Relaxed structures from a DFT study of Ru substituting for Si at the (112)[1-10] symmetric tilt grain boundary in C11b MoSi2

They can include metastable forms and reference structures, such as a clean host or a free molecule. Learned potentials proposed many of the starting structures, and made any amorphous part.

A periodic cell (Mo27RuSi53), relaxed in r2SCAN:
81
Lattice="9.6053 0 0 0 9.6053 0 4.8027 4.8027 11.7272" pbc="T T T"
Mo 3.199 3.203 0.003
Mo 6.403 3.202 0.003
Mo 3.199 6.406 0.004
Mo 6.403 6.406 0.003
Si 1.602 1.605 1.3
Si 4.801 1.597 1.297
Si 8.001 1.604 1.3
Si 1.594 4.804 1.297
Si 4.801 4.804 1.292
Si 8.008 4.804 1.297
Si 1.601 8.004 1.3
Si 4.801 8.011 1.297
Si 8 8.003 1.3
Ru 9.604 9.606 2.428
Si 3.2 3.203 2.625
Si 6.402 3.203 2.625
Si 9.604 3.187 2.627
Si 3.2 6.405 2.625
Si 6.402 6.405 2.625
Si 9.604 6.421 2.627
Si 3.184 9.606 2.627
Si 6.418 9.607 2.627
Mo 1.611 1.614 3.926
Mo 4.801 1.612 3.921
Mo 7.99 1.615 3.926
Mo 1.609 4.804 3.921
Mo 4.801 4.804 3.917
Mo 7.993 4.804 3.921
Mo 1.612 7.993 3.927
Mo 4.801 7.996 3.921
Mo 7.991 7.994 3.926
Si 9.603 9.607 5.136
Si 3.211 3.214 5.211
Si 6.391 3.214 5.211
Si 9.604 3.209 5.204
Si 3.211 6.394 5.211
Si 6.391 6.394 5.211
Si 9.604 6.399 5.204
Si 3.206 9.607 5.204
Si 6.396 9.607 5.204
Si 4.801 4.804 6.539
Si 8.005 4.804 6.536
Si 11.202 4.804 6.536
Si 4.801 8.008 6.536
Si 8.005 8.007 6.532
Si 11.203 8.007 6.532
Si 4.801 11.205 6.536
Si 8.005 11.206 6.532
Si 11.203 11.206 6.532
Mo 6.405 6.408 7.82
Mo 9.604 6.407 7.819
Mo 12.803 6.408 7.821
Mo 6.404 9.607 7.819
Mo 9.604 9.607 7.812
Mo 12.803 9.607 7.819
Mo 6.405 12.806 7.821
Mo 9.604 12.806 7.819
Mo 12.803 12.805 7.82
Si 4.801 4.804 9.091
Si 8.004 4.804 9.108
Si 11.203 4.804 9.108
Si 4.801 8.008 9.108
Si 8.005 8.008 9.108
Si 11.202 8.008 9.108
Si 4.801 11.206 9.108
Si 8.005 11.206 9.108
Si 11.202 11.205 9.108
Si 6.408 6.411 10.431
Si 9.604 6.406 10.439
Si 12.799 6.411 10.432
Si 6.403 9.607 10.439
Si 9.604 9.606 10.439
Si 12.804 9.606 10.439
Si 6.408 12.802 10.432
Si 9.604 12.807 10.439
Si 12.799 12.802 10.431
Mo 4.801 4.804 11.667
Mo 8.019 4.804 11.72
Mo 11.188 4.804 11.72
Mo 4.801 8.022 11.72
Mo 4.801 11.192 11.72

A periodic cell (Mo56RuSi111), relaxed in r2SCAN with the first 20 atoms held:
168
Lattice="9.056 0 0 4.528 9.0347 0 0 0 28.2001" pbc="T T T"
Mo 1.132 0.516 0
Mo 5.66 0.516 0
Mo 5.66 5.033 0
Mo 10.188 5.033 0
Si 3.396 4.014 1.13
Si 7.924 4.014 1.13
Si 7.924 8.532 1.13
Si 12.452 8.532 1.13
Si 5.66 2.734 1.343
Si 10.188 2.734 1.343
Si 5.66 7.251 1.343
Si 10.188 7.251 1.343
Si 5.66 2.734 26.857
Si 10.188 2.734 26.857
Si 5.66 7.251 26.857
Si 10.188 7.251 26.857
Si 3.396 4.014 27.07
Si 7.924 4.014 27.07
Si 7.924 8.532 27.07
Si 12.452 8.532 27.07
Mo 3.395 1.692 2.2
Mo 7.924 1.692 2.2
Mo 3.396 6.21 2.199
Mo 7.923 6.21 2.199
Si 1.132 0.558 2.748
Si 5.66 0.558 2.745
Si 5.66 5.075 2.747
Si 10.188 5.074 2.745
Si 3.396 3.954 3.554
Si 7.923 3.954 3.554
Si 7.923 8.473 3.556
Si 12.452 8.473 3.556
Mo 5.659 2.819 4.087
Mo 10.187 2.819 4.088
Mo 5.659 7.336 4.089
Mo 10.187 7.337 4.087
Si 3.395 1.699 4.743
Si 7.924 1.699 4.743
Si 3.395 6.217 4.741
Si 7.923 6.217 4.741
Si 5.659 0.549 5.41
Si 1.131 0.551 5.422
Si 5.659 5.067 5.412
Si 10.187 5.068 5.408
Mo 3.395 3.949 6.084
Mo 7.923 3.949 6.084
Mo 7.921 8.469 6.085
Mo 12.453 8.469 6.085
Si 5.659 2.828 6.7
Si 10.187 2.83 6.702
Si 5.659 7.348 6.699
Si 10.187 7.347 6.701
Si 3.395 1.678 7.394
Si 7.923 1.678 7.394
Si 3.394 6.203 7.396
Si 7.924 6.203 7.396
Mo 1.131 0.56 8.029
Mo 5.659 0.559 8.008
Mo 5.659 5.073 8.007
Mo 10.187 5.08 7.995
Si 3.398 3.963 8.683
Si 7.92 3.963 8.683
Si 7.918 8.481 8.7
Si 12.456 8.481 8.7
Si 10.187 2.805 9.327
Si 5.659 7.336 9.329
Si 5.659 2.809 9.356
Si 10.187 7.323 9.351
Mo 3.39 1.685 10.007
Mo 7.928 1.686 10.007
Mo 3.396 6.214 9.997
Mo 7.921 6.214 9.998
Si 5.659 0.542 10.538
Si 10.187 5.065 10.531
Si 5.659 5.085 10.562
Si 1.131 0.559 10.677
Si 3.392 3.947 11.329
Si 7.925 3.947 11.329
Si 7.906 8.467 11.359
Si 12.467 8.467 11.359
Mo 5.659 2.803 11.876
Mo 10.187 2.888 11.863
Mo 5.659 7.26 11.884
Mo 10.187 7.332 11.901
Si 3.322 1.715 12.699
Si 7.994 1.715 12.699
Si 3.363 6.256 12.742
Si 7.955 6.256 12.743
Si 5.659 0.51 12.948
Si 5.658 4.971 12.968
Si 10.187 5.031 12.964
Ru 1.128 1.523 14.1
Mo 3.334 3.963 14.1
Mo 7.983 3.963 14.1
Si 5.658 8.262 14.1
Mo 8.042 8.466 14.1
Mo 12.33 8.466 14.1
Si 5.659 4.971 15.232
Si 10.187 5.031 15.236
Si 5.659 0.51 15.252
Si 3.323 1.715 15.501
Si 7.995 1.715 15.501
Si 3.363 6.256 15.457
Si 7.955 6.256 15.457
Mo 5.659 2.804 16.324
Mo 10.187 2.888 16.337
Mo 5.659 7.261 16.316
Mo 10.187 7.332 16.299
Si 7.906 8.467 16.841
Si 12.467 8.467 16.841
Si 3.392 3.947 16.871
Si 7.925 3.947 16.871
Si 1.131 0.559 17.523
Si 5.659 5.085 17.638
Si 5.659 0.542 17.662
Si 10.187 5.065 17.669
Mo 3.39 1.685 18.193
Mo 7.928 1.685 18.193
Mo 3.397 6.214 18.202
Mo 7.922 6.214 18.202
Si 5.659 2.809 18.844
Si 10.187 7.323 18.849
Si 10.187 2.805 18.873
Si 5.659 7.336 18.871
Si 3.398 3.963 19.517
Si 7.92 3.963 19.517
Si 7.918 8.481 19.5
Si 12.456 8.481 19.5
Mo 1.131 0.56 20.171
Mo 5.659 0.559 20.192
Mo 5.659 5.073 20.194
Mo 10.187 5.08 20.205
Si 3.395 1.678 20.806
Si 7.923 1.678 20.806
Si 3.394 6.203 20.804
Si 7.924 6.203 20.804
Si 5.659 2.828 21.5
Si 10.187 2.83 21.498
Si 5.659 7.348 21.5
Si 10.187 7.347 21.499
Mo 3.396 3.949 22.116
Mo 7.923 3.949 22.116
Mo 7.921 8.469 22.115
Mo 12.453 8.469 22.115
Si 5.659 0.548 22.79
Si 1.131 0.551 22.778
Si 5.659 5.067 22.788
Si 10.187 5.068 22.792
Si 3.395 1.699 23.457
Si 7.924 1.699 23.457
Si 3.396 6.217 23.459
Si 7.923 6.217 23.459
Mo 5.66 2.819 24.113
Mo 10.187 2.819 24.112
Mo 5.659 7.336 24.111
Mo 10.187 7.337 24.113
Si 3.396 3.954 24.646
Si 7.923 3.954 24.646
Si 7.923 8.473 24.644
Si 12.452 8.473 24.644
Si 1.132 0.558 25.452
Si 5.66 0.558 25.455
Si 5.66 5.075 25.453
Si 10.188 5.074 25.455
Mo 3.396 1.692 26
Mo 7.924 1.692 26
Mo 3.396 6.21 26.001
Mo 7.924 6.21 26.001

A periodic cell (Mo56RuSi111), relaxed in r2SCAN with the first 20 atoms held:
168
Lattice="9.056 0 0 4.528 9.0347 0 0 0 28.2001" pbc="T T T"
Mo 1.132 0.516 0
Mo 5.66 0.516 0
Mo 5.66 5.033 0
Mo 10.188 5.033 0
Si 3.396 4.014 1.13
Si 7.924 4.014 1.13
Si 7.924 8.532 1.13
Si 12.452 8.532 1.13
Si 5.66 2.734 1.343
Si 10.188 2.734 1.343
Si 5.66 7.251 1.343
Si 10.188 7.251 1.343
Si 5.66 2.734 26.857
Si 10.188 2.734 26.857
Si 5.66 7.251 26.857
Si 10.188 7.251 26.857
Si 3.396 4.014 27.07
Si 7.924 4.014 27.07
Si 7.924 8.532 27.07
Si 12.452 8.532 27.07
Mo 3.396 1.694 2.197
Mo 7.924 1.694 2.195
Mo 3.396 6.211 2.195
Mo 7.924 6.211 2.196
Si 1.133 0.559 2.742
Si 5.66 0.559 2.743
Si 5.66 5.076 2.742
Si 10.189 5.076 2.742
Si 12.452 8.475 3.55
Si 3.396 3.96 3.557
Si 7.924 3.959 3.552
Si 7.924 8.476 3.552
Mo 5.66 2.822 4.083
Mo 10.188 2.822 4.083
Mo 5.661 7.34 4.082
Mo 10.188 7.34 4.082
Si 3.396 1.704 4.74
Si 7.924 1.702 4.736
Si 3.396 6.22 4.737
Si 7.924 6.221 4.739
Si 1.133 0.555 5.404
Si 5.659 0.555 5.404
Si 5.659 5.069 5.402
Si 10.189 5.069 5.402
Mo 3.396 3.959 6.083
Mo 7.924 3.952 6.077
Mo 7.924 8.474 6.082
Mo 12.452 8.477 6.07
Si 5.654 2.834 6.696
Si 10.194 2.834 6.696
Si 5.661 7.348 6.692
Si 10.187 7.348 6.692
Si 3.396 1.702 7.395
Si 7.924 1.685 7.38
Si 3.396 6.207 7.382
Si 7.924 6.199 7.389
Mo 1.142 0.567 8
Mo 5.65 0.567 8
Mo 5.671 5.078 7.993
Mo 10.177 5.078 7.993
Si 7.924 3.962 8.686
Si 7.924 8.479 8.68
Si 12.452 8.486 8.67
Si 3.396 3.991 8.775
Si 5.658 2.807 9.338
Si 10.19 2.807 9.338
Si 5.671 7.33 9.337
Si 10.177 7.33 9.337
Mo 3.396 6.268 9.943
Mo 3.396 1.708 10.007
Mo 7.924 1.686 9.992
Mo 7.924 6.202 10.012
Si 1.132 0.551 10.536
Si 5.659 0.551 10.536
Si 5.594 5.038 10.518
Si 10.254 5.038 10.518
Si 7.923 8.464 11.347
Si 12.451 8.473 11.32
Si 7.923 3.951 11.36
Ru 3.395 4.129 11.737
Mo 5.717 2.758 11.88
Mo 10.13 2.758 11.88
Mo 5.674 7.33 11.881
Mo 10.173 7.33 11.881
Si 3.396 1.758 12.674
Si 7.923 6.267 12.742
Si 3.395 6.36 12.689
Si 7.923 1.775 12.782
Si 5.567 4.988 12.929
Si 10.279 4.988 12.929
Si 1.103 0.474 12.965
Si 5.688 0.474 12.965
Mo 7.922 3.985 14.14
Mo 7.923 8.511 14.096
Mo 12.451 8.476 14.119
Mo 3.394 3.949 14.29
Si 1.138 0.488 15.233
Si 5.652 0.488 15.233
Si 5.675 4.995 15.204
Si 10.17 4.995 15.204
Si 7.923 6.281 15.428
Si 3.395 1.747 15.493
Si 7.923 1.764 15.455
Si 3.395 6.264 15.488
Mo 5.655 2.805 16.325
Mo 10.19 2.805 16.326
Mo 5.662 7.329 16.312
Mo 10.184 7.329 16.312
Si 3.395 3.945 16.911
Si 7.923 3.947 16.85
Si 7.923 8.451 16.862
Si 12.451 8.458 16.854
Si 1.129 0.546 17.662
Si 5.661 0.546 17.662
Si 5.661 5.069 17.654
Si 10.185 5.069 17.654
Mo 3.395 1.679 18.211
Mo 7.923 1.682 18.205
Mo 3.395 6.204 18.222
Mo 7.923 6.202 18.206
Si 5.659 2.805 18.857
Si 10.187 2.805 18.857
Si 5.66 7.322 18.853
Si 10.186 7.322 18.853
Si 3.395 3.956 19.529
Si 7.923 3.956 19.517
Si 7.923 8.469 19.522
Si 12.451 8.474 19.52
Mo 1.132 0.555 20.2
Mo 5.658 0.555 20.2
Mo 5.66 5.071 20.199
Mo 10.187 5.071 20.199
Si 3.395 1.675 20.816
Si 7.923 1.677 20.811
Si 3.395 6.196 20.816
Si 7.923 6.194 20.81
Si 5.66 2.825 21.504
Si 10.187 2.825 21.504
Si 5.66 7.342 21.504
Si 10.187 7.342 21.504
Mo 3.395 3.946 22.123
Mo 7.923 3.946 22.12
Mo 7.923 8.463 22.121
Mo 12.451 8.464 22.121
Si 1.131 0.546 22.795
Si 5.66 0.546 22.795
Si 5.66 5.063 22.795
Si 10.187 5.063 22.795
Si 3.396 1.696 23.463
Si 7.923 1.696 23.462
Si 3.396 6.214 23.463
Si 7.923 6.213 23.462
Mo 5.66 2.816 24.116
Mo 10.187 2.816 24.116
Mo 5.66 7.334 24.116
Mo 10.188 7.334 24.116
Si 3.396 3.953 24.649
Si 7.924 3.953 24.648
Si 7.924 8.47 24.648
Si 12.452 8.47 24.648
Si 1.132 0.555 25.458
Si 5.66 0.555 25.458
Si 5.66 5.073 25.458
Si 10.188 5.073 25.458
Mo 3.396 1.692 26.003
Mo 7.924 1.691 26.002
Mo 3.396 6.209 26.003
Mo 7.924 6.208 26.003

A periodic cell (Mo56RuSi111), relaxed in r2SCAN with the first 20 atoms held:
168
Lattice="9.056 0 0 4.528 9.0347 0 0 0 28.2001" pbc="T T T"
Mo 1.132 0.516 0
Mo 5.66 0.516 0
Mo 5.66 5.033 0
Mo 10.188 5.033 0
Si 3.396 4.014 1.13
Si 7.924 4.014 1.13
Si 7.924 8.532 1.13
Si 12.452 8.532 1.13
Si 5.66 2.734 1.343
Si 10.188 2.734 1.343
Si 5.66 7.251 1.343
Si 10.188 7.251 1.343
Si 5.66 2.734 26.857
Si 10.188 2.734 26.857
Si 5.66 7.251 26.857
Si 10.188 7.251 26.857
Si 3.396 4.014 27.07
Si 7.924 4.014 27.07
Si 7.924 8.532 27.07
Si 12.452 8.532 27.07
Mo 3.396 1.692 2.197
Mo 7.924 1.692 2.197
Mo 3.396 6.21 2.198
Mo 7.924 6.209 2.198
Si 1.131 0.556 2.741
Si 5.66 0.556 2.741
Si 5.66 5.074 2.742
Si 10.188 5.074 2.742
Si 3.396 3.955 3.552
Si 7.923 3.955 3.552
Si 7.923 8.471 3.551
Si 12.451 8.471 3.553
Mo 5.66 2.818 4.083
Mo 10.187 2.818 4.083
Mo 5.66 7.335 4.085
Mo 10.187 7.335 4.085
Si 3.395 1.697 4.735
Si 7.923 1.698 4.737
Si 3.395 6.215 4.739
Si 7.923 6.215 4.737
Si 1.131 0.547 5.402
Si 5.66 0.547 5.402
Si 5.659 5.066 5.405
Si 10.188 5.066 5.405
Mo 3.395 3.95 6.078
Mo 7.923 3.951 6.08
Mo 7.923 8.466 6.079
Mo 12.451 8.466 6.083
Si 5.661 2.827 6.69
Si 10.186 2.827 6.69
Si 5.66 7.343 6.697
Si 10.186 7.343 6.697
Si 3.395 1.673 7.371
Si 7.923 1.68 7.386
Si 3.395 6.197 7.395
Si 7.923 6.198 7.391
Mo 1.132 0.557 7.997
Mo 5.658 0.557 7.997
Mo 5.654 5.076 8.001
Mo 10.192 5.076 8.001
Si 3.395 3.953 8.683
Si 7.923 3.967 8.685
Si 7.923 8.476 8.688
Si 12.451 8.472 8.688
Si 5.658 2.807 9.323
Si 10.188 2.807 9.323
Si 5.659 7.324 9.355
Si 10.187 7.324 9.355
Mo 3.395 1.677 9.987
Mo 7.923 1.69 9.983
Mo 3.395 6.186 10.013
Mo 7.923 6.22 9.993
Si 1.115 0.547 10.531
Si 5.676 0.547 10.531
Si 5.673 5.066 10.545
Si 10.173 5.066 10.545
Si 7.923 3.979 11.34
Si 3.395 3.924 11.367
Si 7.923 8.509 11.404
Si 12.451 8.47 11.368
Mo 5.71 2.81 11.835
Mo 10.136 2.809 11.835
Mo 5.648 7.316 11.89
Mo 10.198 7.316 11.889
Si 7.923 1.754 12.722
Si 3.395 6.294 12.779
Si 7.923 6.298 12.765
Si 1.269 0.509 12.913
Si 5.519 0.51 12.912
Ru 3.394 1.83 12.895
Si 5.66 4.993 12.973
Si 10.185 4.993 12.973
Mo 7.923 3.985 14.086
Mo 12.451 8.525 14.111
Mo 3.395 4.019 14.187
Mo 7.922 8.528 14.176
Si 1.09 0.482 15.216
Si 5.7 0.482 15.215
Si 5.644 5.02 15.24
Si 10.203 5.02 15.24
Si 7.924 1.787 15.439
Si 3.396 1.773 15.499
Si 3.396 6.312 15.469
Si 7.924 6.285 15.461
Mo 5.668 2.819 16.323
Mo 10.18 2.819 16.323
Mo 5.66 7.336 16.324
Mo 10.187 7.336 16.324
Si 3.396 3.964 16.869
Si 7.924 3.956 16.856
Si 7.924 8.473 16.869
Si 12.451 8.475 16.864
Si 1.133 0.56 17.657
Si 5.658 0.56 17.657
Si 5.659 5.077 17.665
Si 10.189 5.078 17.665
Mo 3.396 1.697 18.212
Mo 7.924 1.692 18.207
Mo 3.396 6.214 18.222
Mo 7.924 6.21 18.206
Si 5.664 2.815 18.855
Si 10.184 2.815 18.855
Si 5.66 7.334 18.858
Si 10.187 7.334 18.858
Si 3.396 3.966 19.524
Si 7.924 3.963 19.52
Si 7.924 8.483 19.522
Si 12.452 8.483 19.521
Mo 1.133 0.563 20.2
Mo 5.659 0.563 20.2
Mo 5.661 5.08 20.202
Mo 10.186 5.08 20.202
Si 3.396 1.685 20.814
Si 7.924 1.684 20.811
Si 3.396 6.204 20.814
Si 7.924 6.202 20.813
Si 5.66 2.832 21.505
Si 10.188 2.832 21.505
Si 5.66 7.349 21.505
Si 10.187 7.349 21.505
Mo 3.396 3.953 22.123
Mo 7.924 3.953 22.122
Mo 7.924 8.47 22.122
Mo 12.452 8.471 22.123
Si 1.132 0.552 22.795
Si 5.66 0.552 22.795
Si 5.66 5.068 22.796
Si 10.188 5.068 22.796
Si 3.396 1.701 23.463
Si 7.924 1.701 23.462
Si 3.396 6.218 23.463
Si 7.924 6.218 23.463
Mo 5.659 2.82 24.117
Mo 10.188 2.82 24.117
Mo 5.66 7.338 24.117
Mo 10.188 7.338 24.117
Si 3.396 3.956 24.649
Si 7.924 3.956 24.648
Si 7.924 8.473 24.648
Si 12.452 8.474 24.648
Si 1.132 0.558 25.457
Si 5.66 0.558 25.457
Si 5.66 5.075 25.458
Si 10.188 5.075 25.458
Mo 3.396 1.693 26.004
Mo 7.924 1.693 26.003
Mo 3.396 6.21 26.004
Mo 7.924 6.21 26.004

A periodic cell (Mo56RuSi111), relaxed in r2SCAN with the first 20 atoms held:
168
Lattice="9.056 0 0 4.528 9.0347 0 0 0 28.2001" pbc="T T T"
Mo 1.132 0.516 0
Mo 5.66 0.516 0
Mo 5.66 5.033 0
Mo 10.188 5.033 0
Si 3.396 4.014 1.13
Si 7.924 4.014 1.13
Si 7.924 8.532 1.13
Si 12.452 8.532 1.13
Si 5.66 2.734 1.343
Si 10.188 2.734 1.343
Si 5.66 7.251 1.343
Si 10.188 7.251 1.343
Si 5.66 2.734 26.857
Si 10.188 2.734 26.857
Si 5.66 7.251 26.857
Si 10.188 7.251 26.857
Si 3.396 4.014 27.07
Si 7.924 4.014 27.07
Si 7.924 8.532 27.07
Si 12.452 8.532 27.07
Mo 3.397 1.694 2.198
Mo 7.923 1.694 2.198
Mo 3.395 6.212 2.199
Mo 7.925 6.212 2.2
Si 1.132 0.559 2.736
Si 5.66 0.56 2.745
Si 5.66 5.074 2.741
Si 10.188 5.079 2.745
Si 3.396 3.959 3.554
Si 7.924 3.959 3.554
Si 7.925 8.477 3.554
Si 12.452 8.477 3.554
Mo 5.66 2.823 4.089
Mo 10.188 2.826 4.079
Mo 5.661 7.339 4.081
Mo 10.188 7.342 4.091
Si 3.398 1.706 4.74
Si 7.923 1.706 4.739
Si 3.397 6.221 4.742
Si 7.925 6.221 4.742
Si 1.133 0.555 5.375
Si 5.661 0.553 5.413
Si 5.661 5.072 5.409
Si 10.189 5.074 5.41
Mo 3.399 3.96 6.087
Mo 7.922 3.96 6.087
Mo 7.926 8.475 6.083
Mo 12.452 8.475 6.083
Si 5.661 2.833 6.697
Si 10.189 2.838 6.696
Si 5.661 7.353 6.69
Si 10.189 7.35 6.708
Si 3.399 1.69 7.387
Si 7.923 1.69 7.387
Si 3.389 6.21 7.399
Si 7.932 6.21 7.399
Mo 1.132 0.582 7.935
Mo 5.661 0.576 8.017
Mo 5.661 5.085 8.009
Mo 10.189 5.078 8.01
Si 3.391 3.97 8.693
Si 7.932 3.97 8.693
Si 7.899 8.498 8.713
Si 12.478 8.497 8.712
Si 5.662 2.817 9.34
Si 5.659 7.282 9.322
Si 10.189 2.77 9.392
Si 10.189 7.338 9.361
Mo 3.4 1.703 10.019
Mo 7.925 1.7 10.02
Mo 3.384 6.198 10.009
Mo 7.939 6.198 10.01
Ru 1.14 0.361 10.555
Si 5.662 0.553 10.552
Si 5.662 5.067 10.567
Si 10.189 5.063 10.55
Si 3.396 3.954 11.364
Si 7.929 3.954 11.364
Si 7.912 8.494 11.43
Si 12.471 8.493 11.425
Mo 5.663 2.802 11.883
Mo 10.191 2.842 11.92
Mo 5.661 7.251 11.944
Mo 10.19 7.341 11.905
Si 3.398 1.78 12.786
Si 7.927 1.78 12.786
Si 3.4 6.28 12.79
Si 7.925 6.28 12.79
Si 1.133 0.508 12.914
Si 5.663 0.504 12.982
Si 5.662 4.973 12.991
Si 10.191 5.028 12.983
Mo 3.388 3.989 14.12
Mo 7.936 3.989 14.12
Mo 7.95 8.507 14.147
Mo 12.43 8.507 14.147
Si 1.134 0.482 15.196
Si 5.662 0.481 15.245
Si 5.662 5.018 15.245
Si 10.19 5.01 15.244
Si 3.397 1.767 15.455
Si 7.927 1.767 15.455
Si 3.393 6.287 15.463
Si 7.932 6.287 15.463
Mo 5.662 2.815 16.316
Mo 10.19 2.809 16.306
Mo 5.662 7.334 16.317
Mo 10.19 7.324 16.327
Si 3.399 3.947 16.854
Si 7.926 3.947 16.853
Si 7.926 8.468 16.86
Si 12.454 8.468 16.86
Si 1.134 0.554 17.648
Si 5.662 0.553 17.666
Si 5.662 5.069 17.667
Si 10.19 5.067 17.666
Mo 3.398 1.689 18.205
Mo 7.927 1.689 18.205
Mo 3.399 6.204 18.206
Mo 7.926 6.204 18.206
Si 10.19 2.806 18.849
Si 5.662 2.809 18.852
Si 5.662 7.329 18.852
Si 10.19 7.326 18.859
Si 3.398 3.959 19.518
Si 7.926 3.959 19.518
Si 7.926 8.477 19.518
Si 12.455 8.477 19.518
Mo 1.134 0.558 20.195
Mo 5.662 0.558 20.199
Mo 5.662 5.076 20.199
Mo 10.19 5.075 20.198
Si 3.397 1.68 20.81
Si 7.927 1.68 20.81
Si 3.398 6.197 20.811
Si 7.926 6.197 20.811
Si 5.662 2.828 21.503
Si 10.19 2.827 21.502
Si 5.662 7.345 21.502
Si 10.19 7.345 21.504
Mo 3.397 3.949 22.119
Mo 7.926 3.949 22.119
Mo 7.926 8.467 22.119
Mo 12.453 8.467 22.119
Si 1.133 0.548 22.792
Si 5.661 0.548 22.794
Si 5.661 5.065 22.794
Si 10.189 5.065 22.794
Si 3.397 1.698 23.461
Si 7.925 1.698 23.461
Si 3.397 6.215 23.461
Si 7.925 6.215 23.461
Mo 5.661 2.818 24.115
Mo 10.189 2.818 24.114
Mo 5.661 7.336 24.115
Mo 10.189 7.335 24.115
Si 3.397 3.954 24.647
Si 7.925 3.954 24.647
Si 7.925 8.472 24.647
Si 12.453 8.472 24.647
Si 1.133 0.557 25.456
Si 5.661 0.557 25.457
Si 5.66 5.074 25.456
Si 10.188 5.074 25.457
Mo 3.396 1.692 26.002
Mo 7.924 1.692 26.002
Mo 3.397 6.209 26.002
Mo 7.924 6.209 26.002

A slab (Mo56RuSi111), relaxed in r2SCAN with the first 20 atoms held:
168
Lattice="9.056 0 0 4.528 9.0347 0 0 0 40.27" pbc="T T F"
Si 5.659 2.78 17.809
Si 10.187 2.78 17.809
Si 5.659 7.297 17.809
Si 10.187 7.297 17.809
Si 3.395 4.061 18.023
Si 7.923 4.061 18.023
Si 7.923 8.578 18.023
Si 12.451 8.578 18.023
Mo 1.131 0.563 19.155
Mo 5.659 0.563 19.155
Mo 5.659 5.081 19.155
Mo 10.187 5.081 19.155
Si 3.395 4.065 20.284
Si 7.923 4.065 20.284
Si 7.923 8.582 20.284
Si 12.451 8.582 20.284
Si 5.659 2.782 20.499
Si 10.187 2.782 20.499
Si 5.659 7.3 20.499
Si 10.187 7.3 20.499
Si 3.396 2.139 6.499
Si 7.924 2.139 6.499
Si 3.396 6.656 6.499
Si 7.924 6.656 6.499
Mo 5.66 2.809 7.292
Mo 10.188 2.809 7.292
Mo 5.66 7.327 7.292
Mo 10.188 7.327 7.292
Si 3.397 3.994 7.931
Si 7.925 3.994 7.931
Si 7.925 8.511 7.931
Si 12.453 8.511 7.931
Si 1.132 0.598 8.425
Si 5.66 0.598 8.425
Si 5.66 5.115 8.425
Si 10.188 5.115 8.425
Mo 3.396 1.732 9.191
Mo 7.924 1.732 9.191
Mo 3.396 6.249 9.191
Mo 7.924 6.249 9.191
Si 5.66 2.846 9.805
Si 10.188 2.846 9.805
Si 5.66 7.364 9.805
Si 10.188 7.364 9.805
Si 3.396 3.994 10.471
Si 7.924 3.994 10.471
Si 7.924 8.511 10.471
Si 12.452 8.511 10.471
Mo 1.132 0.601 11.131
Mo 5.66 0.601 11.131
Mo 5.66 5.119 11.131
Mo 10.188 5.119 11.131
Si 3.396 1.725 11.763
Si 7.924 1.725 11.763
Si 3.396 6.242 11.763
Si 7.924 6.242 11.763
Si 5.66 2.868 12.448
Si 10.188 2.868 12.448
Si 5.66 7.385 12.448
Si 10.188 7.385 12.448
Mo 3.396 3.997 13.074
Mo 7.924 3.997 13.074
Mo 7.924 8.514 13.074
Mo 12.452 8.514 13.074
Si 1.132 0.598 13.729
Si 5.66 0.598 13.729
Si 5.66 5.115 13.729
Si 10.188 5.115 13.729
Si 3.396 1.743 14.412
Si 7.924 1.743 14.412
Si 3.396 6.261 14.412
Si 7.924 6.261 14.412
Mo 5.659 2.867 15.065
Mo 10.187 2.867 15.065
Mo 5.66 7.384 15.065
Mo 10.188 7.384 15.065
Si 3.395 4.001 15.598
Si 7.923 4.001 15.598
Si 7.923 8.519 15.598
Si 12.451 8.519 15.598
Si 1.131 0.605 16.402
Si 5.659 0.605 16.402
Si 5.659 5.122 16.402
Si 10.187 5.122 16.402
Mo 3.395 1.738 16.956
Mo 7.923 1.738 16.956
Mo 3.395 6.256 16.955
Mo 7.923 6.256 16.955
Mo 3.395 1.742 21.355
Mo 7.923 1.742 21.355
Mo 3.395 6.259 21.355
Mo 7.922 6.259 21.355
Si 1.131 0.607 21.902
Si 5.659 0.607 21.903
Si 5.659 5.124 21.903
Si 10.187 5.125 21.902
Si 3.395 4.005 22.709
Si 7.922 4.005 22.709
Si 7.922 8.522 22.71
Si 12.45 8.522 22.71
Mo 5.658 2.869 23.246
Mo 10.186 2.87 23.244
Mo 5.658 7.387 23.247
Mo 10.186 7.387 23.246
Si 3.394 1.749 23.896
Si 7.922 1.749 23.896
Si 3.394 6.266 23.897
Si 7.921 6.266 23.897
Si 1.13 0.6 24.571
Si 5.658 0.601 24.573
Si 5.658 5.119 24.573
Si 10.186 5.12 24.57
Mo 3.394 4.003 25.239
Mo 7.921 4.003 25.239
Mo 7.921 8.521 25.24
Mo 12.45 8.521 25.24
Si 5.657 2.879 25.861
Si 10.185 2.879 25.855
Si 5.657 7.396 25.862
Si 10.185 7.397 25.86
Si 3.392 1.729 26.54
Si 7.922 1.729 26.54
Si 3.395 6.252 26.549
Si 7.92 6.252 26.549
Mo 1.129 0.61 27.178
Mo 5.657 0.612 27.18
Mo 5.657 5.128 27.181
Mo 10.185 5.13 27.166
Si 3.399 4.008 27.838
Si 7.915 4.008 27.838
Si 7.918 8.522 27.849
Si 12.452 8.522 27.849
Si 5.657 2.858 28.515
Si 10.185 2.854 28.473
Si 5.657 7.371 28.506
Si 10.185 7.372 28.503
Mo 3.39 1.733 29.139
Mo 7.924 1.733 29.139
Mo 3.394 6.252 29.141
Mo 7.92 6.253 29.141
Si 1.129 0.593 29.805
Si 5.657 0.6 29.794
Si 5.657 5.133 29.813
Si 10.185 5.128 29.765
Si 3.401 3.983 30.471
Si 7.913 3.983 30.471
Si 7.899 8.485 30.488
Si 12.471 8.486 30.488
Mo 10.185 2.881 31
Mo 5.657 2.852 31.081
Mo 5.657 7.353 31.079
Mo 10.185 7.362 31.078
Si 3.353 1.679 31.809
Si 7.961 1.679 31.809
Si 3.387 6.243 31.903
Si 7.927 6.242 31.902
Si 5.657 0.615 32.318
Si 5.657 5.112 32.342
Si 10.185 5.104 32.305
Ru 1.129 1.315 33.02
Mo 3.356 3.903 32.986
Mo 7.958 3.903 32.986
Mo 7.95 8.5 32.965
Mo 12.419 8.5 32.965
Si 5.656 8.056 33.64
Si 5.657 3.315 33.802
Si 10.185 7.786 33.753
Si 10.184 3.467 34.044
